Relaxed structures: R3m GeTe(11-20) on P42/mmc PtS(101)

3 cells of GeTe(11-20) on 3 of PtS(101), with [1-100] along [10-1]; the film is strained by −2.7% and −3.0% in the plane and +1.2% along its normal. The learned potential PET-MAD placed the film on the substrate, for up to three pairs of terminations. DFT then relaxed up to 6 Å on each side of the interface, with the rest of the substrate held and the rest of the film rigid, and the same atoms of each slab alone.

The interface (33 Ge, 48 Pt, 48 S and 33 Te atoms), relaxed in r2SCAN+rVV10:
162
Lattice="0 7.0396 0 -10.4293 0 0 0 0 60.48" pbc="T T F"
S -6.953 3.448 6.937
S -3.477 3.448 6.937
S -0.001 3.448 6.937
Pt -8.692 2.14 7.728
Pt -5.215 2.14 7.728
Pt -1.739 2.14 7.728
Pt -10.427 5.553 7.745
Pt -6.95 5.553 7.745
Pt -3.474 5.553 7.745
S -6.952 0.762 8.393
S -3.476 0.762 8.393
S 0.001 0.762 8.393
S -10.428 5.122 9.948
S -6.951 5.122 9.948
S -3.475 5.122 9.948
Pt -6.953 0.27 10.667
Pt -3.476 0.27 10.667
Pt 0 0.27 10.667
Pt -8.689 3.781 10.662
Pt -5.213 3.781 10.662
Pt -1.736 3.781 10.662
S -10.428 2.452 11.424
S -6.951 2.452 11.424
S -3.475 2.452 11.424
S -6.953 6.826 12.929
S -3.476 6.826 12.929
S 0 6.826 12.929
Pt -6.953 1.975 13.685
Pt -3.476 1.975 13.685
Pt 0 1.975 13.685
Pt -8.691 5.495 13.685
Pt -5.215 5.495 13.685
Pt -1.738 5.495 13.685
S -6.953 4.164 14.441
S -3.476 4.164 14.441
S 0 4.164 14.441
S -6.953 1.503 15.952
S -3.476 1.503 15.952
S 0 1.503 15.952
Pt -8.691 0.172 16.708
Pt -5.215 0.172 16.708
Pt -1.738 0.172 16.708
Pt -6.953 3.692 16.708
Pt -3.476 3.692 16.708
Pt 0 3.692 16.708
S -6.953 5.881 17.464
S -3.476 5.881 17.464
S 0 5.881 17.464
S -6.953 3.22 18.975
S -3.476 3.22 18.975
S 0 3.22 18.975
Pt -8.691 1.889 19.731
Pt -5.215 1.889 19.731
Pt -1.738 1.889 19.731
Pt -6.953 5.409 19.731
Pt -3.476 5.409 19.731
Pt 0 5.409 19.731
S -6.953 0.558 20.487
S -3.476 0.558 20.487
S 0 0.558 20.487
S -6.953 4.937 21.998
S -3.476 4.937 21.998
S 0 4.937 21.998
Pt -6.953 0.086 22.754
Pt -3.476 0.086 22.754
Pt 0 0.086 22.754
Pt -8.691 3.606 22.754
Pt -5.215 3.606 22.754
Pt -1.738 3.606 22.754
S -6.953 2.275 23.51
S -3.476 2.275 23.51
S 0 2.275 23.51
S -6.946 6.644 25.02
S -0.006 6.63 25.007
S -3.479 6.666 25.04
Pt -6.921 1.795 25.766
Pt -3.48 1.808 25.801
Pt -0.036 1.78 25.751
Pt -8.69 5.303 25.756
Pt -5.209 5.335 25.838
Pt -1.745 5.322 25.805
S -0.008 3.971 26.501
S -6.946 3.98 26.556
S -3.476 3.987 26.633
S -0.003 1.231 27.979
S -6.983 1.253 27.989
S -3.477 1.252 28.049
Pt -8.705 6.881 28.605
Pt -5.242 6.893 28.725
Pt -1.735 6.875 28.732
Pt -10.36 3.396 28.815
Pt -7.058 3.408 28.828
Pt -3.475 3.414 28.918
S -10.362 5.575 29.52
S -7.036 5.6 29.563
S -3.493 5.588 29.652
Ge -10.181 2.421 30.973
Ge -5.722 0.282 31.236
Te -7.45 2.521 31.227
Ge -1.44 0.443 31.261
Te -3.579 2.309 31.326
Te -0.669 4.476 32.529
Ge -2.599 3.109 33.853
Te -4.024 5.438 34.339
Te -0.511 0.764 34.486
Ge -9.518 5.432 34.531
Te -7.427 3.101 34.67
Ge -5.871 0.875 34.791
Ge -2.411 6.568 36.28
Ge -9.332 1.922 36.44
Ge -5.722 4.298 36.417
Te -3.963 1.851 36.62
Te -0.459 4.233 36.63
Te -7.368 6.59 36.67
Ge -5.895 0.684 38.735
Te -0.446 0.668 38.738
Te -7.399 3.014 38.738
Ge -2.418 3.031 38.735
Ge -9.371 5.377 38.735
Te -3.923 5.361 38.738
Ge -9.371 1.858 40.848
Ge -5.895 4.204 40.848
Ge -2.418 6.551 40.848
Te -3.923 1.841 40.85
Te -0.446 4.188 40.85
Te -7.399 6.534 40.85
Ge -5.895 0.684 42.961
Te -0.446 0.668 42.963
Te -7.399 3.014 42.963
Ge -2.418 3.031 42.961
Ge -9.371 5.377 42.961
Te -3.923 5.361 42.963
Te -3.923 1.841 45.076
Ge -9.371 1.858 45.074
Ge -5.895 4.204 45.074
Te -0.446 4.188 45.076
Te -7.399 6.534 45.076
Ge -2.418 6.551 45.074
Ge -5.895 0.684 47.187
Te -0.446 0.668 47.189
Te -7.399 3.014 47.189
Ge -2.418 3.031 47.187
Ge -9.371 5.377 47.187
Te -3.923 5.361 47.189
Ge -9.369 1.943 49.159
Ge -5.892 4.29 49.159
Ge -2.416 6.636 49.159
Te -3.907 1.856 49.262
Te -0.431 4.202 49.262
Te -7.383 6.549 49.262
Te -0.406 0.674 51.399
Te -7.359 3.02 51.399
Te -3.883 5.367 51.399
Ge -5.739 0.722 51.66
Ge -2.263 3.068 51.66
Ge -9.215 5.415 51.66
Ge -9.254 1.995 53.247
Ge -5.777 4.342 53.247
Ge -2.301 6.689 53.247
Te -3.867 1.836 53.567
Te -0.391 4.182 53.567
Te -7.344 6.529 53.567

The strained slab of R3m GeTe(11-20) alone (33 Ge and 33 Te atoms), relaxed in r2SCAN+rVV10:
66
Lattice="0 7.0396 0 -10.4293 0 0 0 0 34.56" pbc="T T F"
Te -3.844 1.817 6.709
Te -0.368 4.164 6.709
Te -7.321 6.51 6.709
Ge -9.244 2.004 6.983
Ge -5.767 4.351 6.983
Ge -2.291 6.697 6.983
Ge -5.731 0.705 8.601
Ge -2.254 3.052 8.601
Ge -9.207 5.398 8.601
Te -0.38 0.657 8.83
Te -7.332 3.004 8.83
Te -3.856 5.35 8.83
Te -3.891 1.842 10.969
Te -0.415 4.188 10.969
Te -7.368 6.535 10.969
Ge -9.382 1.932 11.08
Ge -5.905 4.279 11.08
Ge -2.429 6.625 11.08
Te -0.44 0.648 13.056
Ge -5.888 0.665 13.053
Te -7.393 2.995 13.056
Ge -2.412 3.011 13.053
Te -3.917 5.341 13.056
Ge -9.365 5.358 13.053
Ge -9.365 1.838 15.166
Te -3.917 1.821 15.168
Ge -5.888 4.184 15.166
Te -0.44 4.168 15.168
Te -7.393 6.514 15.168
Ge -2.412 6.531 15.166
Te -0.44 0.648 17.281
Ge -5.888 0.665 17.279
Te -7.393 2.995 17.281
Ge -2.412 3.011 17.279
Te -3.917 5.341 17.281
Ge -9.365 5.358 17.279
Ge -9.365 1.838 19.392
Te -3.917 1.821 19.394
Ge -5.888 4.184 19.392
Te -0.44 4.168 19.394
Te -7.393 6.514 19.394
Ge -2.412 6.531 19.392
Te -0.44 0.648 21.507
Ge -5.888 0.665 21.504
Te -7.393 2.995 21.507
Ge -2.412 3.011 21.504
Te -3.917 5.341 21.507
Ge -9.365 5.358 21.504
Ge -9.362 1.923 23.477
Ge -5.886 4.27 23.477
Ge -2.409 6.616 23.477
Te -3.901 1.836 23.579
Te -0.424 4.183 23.579
Te -7.377 6.529 23.579
Te -0.4 0.654 25.717
Te -7.353 3.001 25.717
Te -3.876 5.347 25.717
Ge -5.732 0.702 25.977
Ge -2.256 3.049 25.977
Ge -9.209 5.395 25.977
Ge -9.247 1.976 27.565
Ge -5.771 4.322 27.565
Ge -2.294 6.669 27.565
Te -3.861 1.816 27.885
Te -0.384 4.162 27.885
Te -7.337 6.509 27.885
